Relaxed surfaces of AlP (Pbca)

Miller indices refer to the conventional cell with roughly a = 7.7 Å, b = 6.8 Å, c = 6.5 Å. A slab's termination, or an adsorbate's site, needn't be the most stable one. Unless it was free, the lattice is the bulk crystal's, which may come from another functional.

A (001) slab (16 Al and 16 P atoms), relaxed in r2SCAN+rVV10:
32
Lattice="6.7458 0 0 0 7.7199 0 0 0 24.8173" pbc="T T F"
P 0.631 1.041 7.043
P 4.004 2.819 7.043
Al 2.955 4.701 7.679
Al 6.328 6.879 7.679
P 0.627 4.809 7.824
P 4 6.771 7.824
Al 2.736 1.128 8.046
Al 6.109 2.732 8.046
Al 0.589 4.827 10.235
Al 3.962 6.753 10.235
P 2.765 1.043 10.467
P 6.138 2.817 10.467
P 2.791 4.879 11.069
P 6.164 6.7 11.069
Al 0.603 1.025 11.349
Al 3.976 2.835 11.349
Al 2.77 4.885 13.469
Al 6.142 6.695 13.469
P 0.582 1.02 13.748
P 3.955 2.84 13.748
P 0.608 4.902 14.351
P 3.98 6.677 14.351
Al 2.784 0.967 14.582
Al 6.157 2.893 14.582
Al 0.637 4.988 16.771
Al 4.01 6.592 16.771
P 2.746 0.949 16.994
P 6.119 2.911 16.994
Al 0.417 0.841 17.138
Al 3.79 3.019 17.138
P 2.742 4.901 17.774
P 6.114 6.679 17.774

A (100) slab (16 Al and 16 P atoms), relaxed in r2SCAN+rVV10:
32
Lattice="6.5481 0 0 0 6.7458 0 0 0 27.3203" pbc="T T F"
P 4.574 0.533 6.809
P 1.299 2.84 6.809
Al 2.39 0.922 7.429
Al 5.664 2.451 7.429
Al 2.152 3.918 8.706
Al 5.426 6.2 8.706
P 4.561 4.003 8.769
P 1.287 6.115 8.769
Al 1.086 0.572 10.832
P 5.254 0.618 10.801
P 1.98 2.755 10.801
Al 4.36 2.801 10.832
Al 1.102 3.948 12.63
P 5.264 3.994 12.642
P 1.99 6.125 12.642
Al 4.376 6.17 12.63
Al 2.172 0.576 14.69
P 4.558 0.621 14.678
P 1.284 2.752 14.678
Al 5.446 2.797 14.69
Al 2.188 3.945 16.488
P 4.568 3.99 16.519
P 1.294 6.128 16.519
Al 5.462 6.174 16.488
Al 1.122 0.545 18.614
P 5.261 0.631 18.552
P 1.987 2.742 18.552
Al 4.396 2.828 18.614
Al 0.884 4.294 19.891
Al 4.158 5.824 19.891
P 5.249 3.906 20.512
P 1.975 6.213 20.512

A (210) slab (32 Al and 32 P atoms), relaxed in r2SCAN+rVV10:
64
Lattice="6.5481 0 0 0 15.5442 0 0 0 25.1577" pbc="T T F"
P 4.622 3.84 6.84
P 5.2 11.612 6.84
P 5.173 7.739 6.863
P 4.649 15.511 6.863
Al 2.49 0.075 7.471
Al 2.485 3.838 7.517
Al 0.784 7.848 7.471
Al 0.789 11.61 7.517
P 1.224 1.939 7.975
Al 5.315 1.909 7.985
P 2.05 9.711 7.975
Al 4.507 9.681 7.985
Al 5.335 5.702 8.081
Al 4.487 13.474 8.081
P 1.232 5.677 8.181
P 2.042 13.449 8.181
P 4.547 5.878 10.313
P 5.275 13.65 10.313
Al 1.049 1.933 10.392
P 5.234 1.943 10.4
Al 2.166 5.872 10.354
Al 2.225 9.706 10.392
P 4.589 9.715 10.4
Al 1.108 13.644 10.354
P 1.996 0.01 11.378
P 1.278 7.782 11.378
Al 5.435 7.763 11.396
Al 4.387 15.535 11.396
P 1.974 3.797 11.488
Al 4.364 3.832 11.494
P 1.3 11.569 11.488
Al 5.459 11.604 11.494
Al 1.089 3.94 13.664
P 5.248 3.975 13.669
Al 2.185 11.712 13.664
P 4.575 11.747 13.669
Al 2.161 0.009 13.762
Al 1.113 7.781 13.762
P 5.27 7.762 13.78
P 4.552 15.534 13.78
P 1.273 1.894 14.845
Al 5.441 1.9 14.804
P 1.96 5.829 14.758
Al 4.323 5.839 14.765
P 2.001 9.666 14.845
Al 4.382 9.672 14.804
P 1.314 13.601 14.758
Al 5.499 13.611 14.765
P 4.507 2.096 16.976
P 5.316 9.868 16.976
Al 2.061 2.07 17.076
Al 1.213 9.842 17.076
P 4.498 5.833 17.182
Al 2.041 5.863 17.173
Al 1.233 13.635 17.173
P 5.324 13.605 17.182
Al 5.759 3.934 17.641
Al 4.063 11.706 17.641
Al 5.764 7.697 17.687
Al 4.058 15.469 17.687
P 1.899 0.034 18.295
P 1.348 3.932 18.318
P 1.375 7.806 18.295
P 1.926 11.705 18.318

A (110) slab (24 Al and 24 P atoms), relaxed in r2SCAN+rVV10 with the first 16 atoms held:
48
Lattice="6.5481 0 0 0 10.252 0 0 0 28.2747" pbc="T T F"
Al 2.175 6.28 12.04
P 4.559 6.299 12.055
P 1.989 3.953 12.482
Al 4.373 3.972 12.497
Al 2.175 9.871 13.382
P 4.559 9.883 13.403
P 1.285 7.714 13.674
Al 5.449 7.727 13.695
Al 1.099 3.374 14.58
P 5.263 3.393 14.595
P 1.285 1.046 15.022
Al 5.449 1.065 15.037
Al 1.099 6.964 15.922
P 5.263 6.976 15.943
P 1.989 4.808 16.214
Al 4.373 4.82 16.235
P 4.599 1.867 6.879
P 1.961 9.677 7.262
Al 2.377 1.692 7.422
Al 4.191 10.041 7.783
P 4.611 5.52 8.089
P 1.22 3.341 8.551
Al 5.327 3.33 8.553
Al 2.463 5.293 8.739
Al 1.177 9.207 9.404
P 5.33 9.143 9.57
Al 5.402 6.765 9.898
P 1.266 6.862 9.941
Al 1.076 2.526 10.835
P 5.253 2.554 10.839
P 2.005 0.371 11.116
Al 4.398 0.388 11.162
Al 2.178 0.471 17.113
P 4.563 0.516 17.145
P 2 8.389 17.574
Al 4.384 8.436 17.551
P 4.506 4.049 18.49
Al 2.103 4.165 18.534
P 1.292 1.93 18.736
Al 5.443 1.905 18.847
Al 5.718 5.626 19.64
Al 1.226 7.789 19.739
P 5.325 7.92 19.671
P 1.328 5.484 20.283
Al 0.854 0.68 20.671
Al 4.141 9.584 20.828
P 5.231 1.311 21.13
P 2.004 9.149 21.511

A (001) slab (24 Al and 24 P atoms), relaxed in r2SCAN+rVV10 with the first 16 atoms held:
48
Lattice="6.7458 0 0 0 7.7199 0 0 0 31.3653" pbc="T T F"
Al 2.786 4.88 13.508
Al 6.159 6.7 13.508
P 0.611 1.024 13.693
P 3.984 2.836 13.693
P 0.611 4.884 14.398
P 3.984 6.696 14.398
Al 2.786 1.02 14.583
Al 6.159 2.84 14.583
Al 0.587 4.88 16.782
Al 3.96 6.7 16.782
P 2.762 1.024 16.967
P 6.134 2.836 16.967
P 2.762 4.884 17.672
P 6.134 6.696 17.672
Al 0.587 1.02 17.857
Al 3.96 2.84 17.857
P 0.637 1.044 6.995
P 4.01 2.816 6.995
Al 2.965 4.699 7.632
Al 6.338 6.881 7.632
P 0.64 4.816 7.821
P 4.013 6.764 7.821
Al 2.741 1.125 8.005
Al 6.114 2.735 8.005
Al 0.577 4.827 10.237
Al 3.95 6.753 10.237
P 2.753 1.05 10.42
P 6.126 2.81 10.42
P 2.769 4.896 11.104
P 6.142 6.684 11.104
Al 0.593 1.02 11.312
Al 3.966 2.84 11.312
Al 2.78 4.88 20.053
Al 6.153 6.7 20.053
P 0.604 1.036 20.262
P 3.977 2.824 20.262
P 0.62 4.91 20.946
P 3.993 6.67 20.946
Al 2.796 0.967 21.129
Al 6.169 2.893 21.129
Al 0.632 4.985 23.36
Al 4.004 6.595 23.36
P 2.733 0.956 23.544
P 6.106 2.904 23.544
Al 0.408 0.839 23.733
Al 3.781 3.021 23.733
P 2.735 4.904 24.37
P 6.108 6.676 24.37
